Relaxed structures from a DFT study of vinyltrimethylsilane adsorbed on bare Cu(111)

They can include metastable forms and reference structures, such as a clean host or a free molecule. Learned potentials proposed many of the starting structures, and made any amorphous part.

A slab (C5Cu64H12Si), relaxed in r2SCAN+rVV10 with the first 32 atoms held:
82
Lattice="10.07 0 0 -5.035 8.7209 0 0 0 27" pbc="T T F"
Cu 0 1.454 5
Cu 2.518 1.454 5
Cu 5.035 1.454 5
Cu 7.553 1.454 5
Cu -1.259 3.634 5
Cu 1.259 3.634 5
Cu 3.776 3.634 5
Cu 6.294 3.634 5
Cu -2.518 5.814 5
Cu 0 5.814 5
Cu 2.518 5.814 5
Cu 5.035 5.814 5
Cu -3.776 7.994 5
Cu -1.259 7.994 5
Cu 1.259 7.994 5
Cu 3.776 7.994 5
Cu 1.259 0.727 7.056
Cu 3.776 0.727 7.056
Cu 6.294 0.727 7.056
Cu 8.811 0.727 7.056
Cu 0 2.907 7.056
Cu 2.518 2.907 7.056
Cu 5.035 2.907 7.056
Cu 7.553 2.907 7.056
Cu -1.259 5.087 7.056
Cu 1.259 5.087 7.056
Cu 3.776 5.087 7.056
Cu 6.294 5.087 7.056
Cu -2.518 7.267 7.056
Cu 0 7.267 7.056
Cu 2.518 7.267 7.056
Cu 5.035 7.267 7.056
Cu 2.456 0.006 9.138
Cu 4.994 0.024 9.092
Cu 7.519 0.021 9.094
Cu 10.054 0.008 9.135
Cu 1.224 2.2 9.094
Cu 3.741 2.2 9.088
Cu 6.254 2.2 9.087
Cu 8.774 2.198 9.09
Cu -0.038 4.382 9.095
Cu 2.482 4.381 9.092
Cu 5.001 4.393 9.101
Cu 7.514 4.378 9.083
Cu -1.291 6.566 9.087
Cu 1.224 6.565 9.092
Cu 3.746 6.564 9.1
Cu 6.256 6.577 9.121
Cu -0.056 1.514 11.11
Cu 2.47 1.487 11.113
Cu 4.996 1.483 11.119
Cu 7.501 1.484 11.124
Cu -1.304 3.661 11.127
Cu 1.216 3.669 11.12
Cu 3.729 3.663 11.114
Cu 6.25 3.657 11.117
Cu -2.523 5.808 11.081
Cu -0.036 5.841 11.129
Cu 2.455 5.837 11.117
Cu 4.98 5.838 11.135
Cu -1.295 8.02 11.12
Cu 1.207 8.023 11.129
Cu 3.705 8.03 11.12
Cu -3.817 8.027 11.347
H 5.228 6.095 13.186
C 5.33 7.189 13.167
H 3.284 2.123 13.444
H 4.414 7.723 13.416
C -3.495 7.777 13.431
H 0.227 2.232 13.512
H -2.656 7.074 13.47
H 4.164 0.775 14.167
C 3.323 1.459 14.316
C 0.25 1.683 14.462
Si 1.72 0.538 14.573
H 9.367 1.16 14.565
H 3.544 2.081 15.189
H 0.305 2.429 15.261
C -3.272 8.479 16.282
H -2.434 7.785 16.379
H -4.19 7.925 16.487
H 1.875 0.526 17.052

A slab (C5Cu64H12Si), relaxed in r2SCAN+rVV10 with the first 32 atoms held:
82
Lattice="10.07 0 0 -5.035 8.7209 0 0 0 27" pbc="T T F"
Cu 0 1.454 5
Cu 2.518 1.454 5
Cu 5.035 1.454 5
Cu 7.553 1.454 5
Cu -1.259 3.634 5
Cu 1.259 3.634 5
Cu 3.776 3.634 5
Cu 6.294 3.634 5
Cu -2.518 5.814 5
Cu 0 5.814 5
Cu 2.518 5.814 5
Cu 5.035 5.814 5
Cu -3.776 7.994 5
Cu -1.259 7.994 5
Cu 1.259 7.994 5
Cu 3.776 7.994 5
Cu 1.259 0.727 7.056
Cu 3.776 0.727 7.056
Cu 6.294 0.727 7.056
Cu 8.811 0.727 7.056
Cu 0 2.907 7.056
Cu 2.518 2.907 7.056
Cu 5.035 2.907 7.056
Cu 7.553 2.907 7.056
Cu -1.259 5.087 7.056
Cu 1.259 5.087 7.056
Cu 3.776 5.087 7.056
Cu 6.294 5.087 7.056
Cu -2.518 7.267 7.056
Cu 0 7.267 7.056
Cu 2.518 7.267 7.056
Cu 5.035 7.267 7.056
Cu 2.481 0.017 9.091
Cu 4.995 0.023 9.086
Cu 7.521 0.022 9.085
Cu 10.036 0.022 9.088
Cu 1.221 2.205 9.094
Cu 3.737 2.199 9.091
Cu 6.257 2.202 9.097
Cu 8.778 2.201 9.092
Cu -0.037 4.405 9.132
Cu 2.477 4.384 9.097
Cu 4.999 4.384 9.089
Cu 7.517 4.383 9.091
Cu -1.27 6.551 9.139
Cu 1.209 6.556 9.121
Cu 3.729 6.56 9.101
Cu 6.26 6.565 9.087
Cu -0.049 1.479 11.126
Cu 2.469 1.481 11.127
Cu 4.982 1.493 11.132
Cu 7.504 1.486 11.129
Cu -1.331 3.641 11.108
Cu 1.213 3.638 11.118
Cu 3.741 3.652 11.113
Cu 6.237 3.664 11.121
Cu -2.574 5.841 11.115
Cu 2.478 5.84 11.135
Cu 4.986 5.842 11.113
Cu -3.829 8.029 11.117
Cu -1.31 8.04 11.12
Cu 3.73 8.03 11.117
Cu 1.218 8.077 11.081
Cu -0.056 5.847 11.341
C 1.136 5.468 13.158
H 2.14 5.914 13.175
H 1.118 4.408 13.412
C 0.017 6.269 13.421
H 7.863 3.623 13.519
H -3.502 6.389 13.485
H 0.222 7.344 13.452
H -2.702 7.779 14.218
C -1.69 3.885 14.45
C -2.921 6.716 14.355
H -0.776 3.287 14.499
Si -1.36 5.718 14.577
H -3.562 6.615 15.235
H 7.737 3.568 15.276
C -0.658 6.096 16.279
H -0.428 7.158 16.385
H 0.261 5.535 16.459
H -1.376 5.83 17.059

A slab (C5Cu64H12Si), relaxed in r2SCAN+rVV10 with the first 32 atoms held:
82
Lattice="10.07 0 0 -5.035 8.7209 0 0 0 27" pbc="T T F"
Cu 0 1.454 5
Cu 2.518 1.454 5
Cu 5.035 1.454 5
Cu 7.553 1.454 5
Cu -1.259 3.634 5
Cu 1.259 3.634 5
Cu 3.776 3.634 5
Cu 6.294 3.634 5
Cu -2.518 5.814 5
Cu 0 5.814 5
Cu 2.518 5.814 5
Cu 5.035 5.814 5
Cu -3.776 7.994 5
Cu -1.259 7.994 5
Cu 1.259 7.994 5
Cu 3.776 7.994 5
Cu 1.259 0.727 7.056
Cu 3.776 0.727 7.056
Cu 6.294 0.727 7.056
Cu 8.811 0.727 7.056
Cu 0 2.907 7.056
Cu 2.518 2.907 7.056
Cu 5.035 2.907 7.056
Cu 7.553 2.907 7.056
Cu -1.259 5.087 7.056
Cu 1.259 5.087 7.056
Cu 3.776 5.087 7.056
Cu 6.294 5.087 7.056
Cu -2.518 7.267 7.056
Cu 0 7.267 7.056
Cu 2.518 7.267 7.056
Cu 5.035 7.267 7.056
Cu 2.486 0.02 9.089
Cu 4.997 0.017 9.09
Cu 7.511 0.018 9.087
Cu 10.029 0.019 9.082
Cu 1.221 2.199 9.093
Cu 3.742 2.197 9.094
Cu 6.256 2.204 9.093
Cu 8.771 2.199 9.089
Cu -0.037 4.383 9.092
Cu 2.482 4.382 9.089
Cu 5.002 4.385 9.098
Cu 7.511 4.4 9.128
Cu -1.324 6.549 9.137
Cu 1.218 6.563 9.09
Cu 3.751 6.558 9.1
Cu 6.273 6.552 9.125
Cu -0.048 1.479 11.124
Cu 2.474 1.487 11.13
Cu 4.984 1.475 11.129
Cu 7.501 1.475 11.122
Cu -1.283 3.635 11.104
Cu 6.236 3.635 11.116
Cu 1.219 3.659 11.116
Cu 3.713 3.65 11.112
Cu -0.046 5.839 11.119
Cu 2.468 5.84 11.113
Cu 4.979 5.837 11.139
Cu -1.306 8.032 11.118
Cu 1.213 8.026 11.12
Cu 3.724 8.029 11.115
Cu -3.832 8.072 11.082
Cu -2.559 5.836 11.342
C 6.297 5.439 13.149
H 5.325 5.951 13.184
H 6.244 4.376 13.383
C -2.6 6.154 13.434
H -0.64 3.314 13.452
H 0.915 5.949 13.472
H -2.727 7.239 13.499
H 0.259 7.391 14.249
C -1.113 3.605 14.398
C 0.375 6.309 14.357
H 7.995 3.088 14.46
Si -1.273 5.458 14.569
H -0.48 3.216 15.202
H 1.012 6.122 15.226
C -1.925 5.85 16.286
H -2.054 6.926 16.427
H -2.893 5.373 16.456
H -1.232 5.493 17.052

A slab (C5Cu64H12Si), relaxed in rev-vdW-DF2 with the first 32 atoms held:
82
Lattice="10.204 0 0 -5.102 8.8369 0 0 0 27.3591" pbc="T T F"
Cu 0 1.473 5.066
Cu 2.551 1.473 5.066
Cu 5.102 1.473 5.066
Cu 7.653 1.473 5.066
Cu -1.276 3.682 5.066
Cu 1.276 3.682 5.066
Cu 3.826 3.682 5.066
Cu 6.378 3.682 5.066
Cu -2.551 5.891 5.066
Cu 0 5.891 5.066
Cu 2.551 5.891 5.066
Cu 5.102 5.891 5.066
Cu -3.826 8.1 5.066
Cu -1.276 8.1 5.066
Cu 1.276 8.1 5.066
Cu 3.826 8.1 5.066
Cu 1.276 0.737 7.15
Cu 3.826 0.737 7.15
Cu 6.378 0.737 7.15
Cu 8.928 0.737 7.15
Cu 0 2.946 7.15
Cu 2.551 2.946 7.15
Cu 5.102 2.946 7.15
Cu 7.653 2.946 7.15
Cu -1.276 5.155 7.15
Cu 1.276 5.155 7.15
Cu 3.826 5.155 7.15
Cu 6.378 5.155 7.15
Cu -2.551 7.364 7.15
Cu 0 7.364 7.15
Cu 2.552 7.364 7.15
Cu 5.102 7.364 7.15
Cu 5.064 0.021 9.209
Cu 7.619 0.021 9.208
Cu 1.242 2.228 9.21
Cu 3.792 2.227 9.206
Cu 6.341 2.227 9.207
Cu 8.892 2.225 9.207
Cu -0.036 4.438 9.213
Cu 2.517 4.438 9.211
Cu 5.071 4.443 9.211
Cu 7.617 4.434 9.201
Cu 1.242 6.65 9.212
Cu 3.795 6.649 9.212
Cu -1.306 6.651 9.206
Cu 6.343 6.667 9.243
Cu 2.49 0.004 9.259
Cu 10.193 0.005 9.257
Cu -2.558 5.885 11.229
Cu -0.051 1.526 11.254
Cu 2.507 1.503 11.255
Cu 5.066 1.498 11.263
Cu 7.607 1.5 11.272
Cu -1.317 3.705 11.275
Cu 1.237 3.714 11.268
Cu 3.784 3.709 11.263
Cu 6.337 3.704 11.267
Cu -0.033 5.915 11.278
Cu 2.498 5.914 11.27
Cu 5.051 5.907 11.252
Cu -1.308 8.123 11.265
Cu 1.229 8.126 11.278
Cu 3.76 8.132 11.255
Cu -3.867 8.134 11.542
H 5.404 6.274 13.426
C 5.51 7.369 13.482
H 3.457 2.155 13.635
H 0.333 2.291 13.726
H -2.595 7.265 13.695
H 4.584 7.909 13.706
C -3.452 7.957 13.705
H 4.32 0.829 14.447
C 3.477 1.532 14.546
C 0.387 1.789 14.707
Si 1.857 0.63 14.823
H -0.571 1.271 14.872
H 3.688 2.198 15.399
H 0.474 2.577 15.473
C -3.198 8.7 16.548
H -2.367 7.985 16.645
H -4.133 8.163 16.769
H 2.041 0.643 17.313

A slab (C5Cu64H12Si), relaxed in vdW-DF2 with the first 32 atoms held:
82
Lattice="10.6168 0 0 -5.3084 9.1944 0 0 0 28.4661" pbc="T T F"
Cu 0 1.533 5.271
Cu 2.655 1.533 5.271
Cu 5.308 1.533 5.271
Cu 7.963 1.533 5.271
Cu -1.327 3.831 5.271
Cu 1.327 3.831 5.271
Cu 3.981 3.831 5.271
Cu 6.636 3.831 5.271
Cu -2.655 6.13 5.271
Cu 0 6.13 5.271
Cu 2.655 6.13 5.271
Cu 5.308 6.13 5.271
Cu -3.981 8.428 5.271
Cu -1.327 8.428 5.271
Cu 1.327 8.428 5.271
Cu 3.981 8.428 5.271
Cu 1.327 0.766 7.439
Cu 3.981 0.766 7.439
Cu 6.636 0.766 7.439
Cu 9.289 0.766 7.439
Cu 0 3.065 7.439
Cu 2.655 3.065 7.439
Cu 5.308 3.065 7.439
Cu 7.963 3.065 7.439
Cu -1.327 5.363 7.439
Cu 1.327 5.363 7.439
Cu 3.981 5.363 7.439
Cu 6.636 5.363 7.439
Cu -2.655 7.662 7.439
Cu 0 7.662 7.439
Cu 2.655 7.662 7.439
Cu 5.308 7.662 7.439
Cu 2.629 0.011 9.591
Cu 5.285 0.013 9.587
Cu 7.936 0.014 9.586
Cu 10.594 0.012 9.59
Cu 1.303 2.313 9.586
Cu 3.959 2.312 9.586
Cu 6.612 2.312 9.587
Cu 9.264 2.313 9.586
Cu -0.025 4.611 9.588
Cu 2.63 4.61 9.587
Cu 5.286 4.609 9.585
Cu 7.939 4.61 9.587
Cu -1.35 6.908 9.586
Cu 1.302 6.91 9.588
Cu 3.957 6.909 9.587
Cu 6.612 6.91 9.591
Cu -0.027 1.55 11.734
Cu 2.63 1.546 11.731
Cu 5.288 1.545 11.739
Cu 7.937 1.546 11.743
Cu -1.352 3.845 11.744
Cu 1.302 3.847 11.74
Cu 3.958 3.845 11.739
Cu 6.612 3.843 11.744
Cu -2.673 6.139 11.74
Cu -0.024 6.143 11.747
Cu 2.627 6.142 11.742
Cu 5.283 6.137 11.73
Cu -1.349 8.438 11.739
Cu 1.302 8.441 11.746
Cu 3.951 8.443 11.731
Cu -4.007 8.44 11.752
H 2.877 1.576 14.363
H -0.258 1.754 14.585
H 5.328 6.502 14.7
C 5.376 7.536 15.032
H 4.436 8.078 14.993
C 2.944 1.455 15.45
H -3.211 7.472 15.473
C -4.104 8.101 15.471
H 3.829 0.844 15.657
C -0.148 1.688 15.673
H 3.114 2.446 15.881
Si 1.371 0.661 16.149
H 9.544 1.265 16.076
H -0.058 2.709 16.056
C 1.524 0.562 18.038
H -2.928 9.145 18.334
H 0.629 0.119 18.483
H 1.66 1.557 18.472

The free adsorbate (C5H12Si), relaxed in rev-vdW-DF2:
18
C5H12Si
C 1.952 -1.471 -0.832
C 1.553 -0.547 0.052
Si -0.167 0.188 0.143
C -0.893 -0.166 1.843
C -1.255 -0.566 -1.191
C -0.048 2.051 -0.099
H 2.969 -1.87 -0.847
H 1.274 -1.874 -1.589
H 2.298 -0.196 0.78
H -1.892 0.285 1.947
H -0.256 0.245 2.641
H -0.99 -1.248 2.016
H -1.35 -1.655 -1.07
H -0.855 -0.371 -2.198
H -2.267 -0.136 -1.147
H 0.61 2.508 0.654
H 0.357 2.298 -1.092
H -1.038 2.524 -0.009

The free adsorbate (C5H12Si), relaxed in vdW-DF2:
18
C5H12Si
C 1.974 -1.479 -0.832
C 1.562 -0.555 0.046
Si -0.168 0.186 0.14
C -0.898 -0.169 1.854
C -1.273 -0.567 -1.201
C -0.047 2.063 -0.101
H 2.987 -1.869 -0.838
H 1.313 -1.889 -1.589
H 2.297 -0.201 0.771
H -1.888 0.285 1.961
H -0.262 0.235 2.647
H -1.002 -1.243 2.027
H -1.371 -1.649 -1.082
H -0.88 -0.374 -2.202
H -2.278 -0.138 -1.152
H 0.612 2.516 0.645
H 0.35 2.312 -1.088
H -1.029 2.536 -0.006
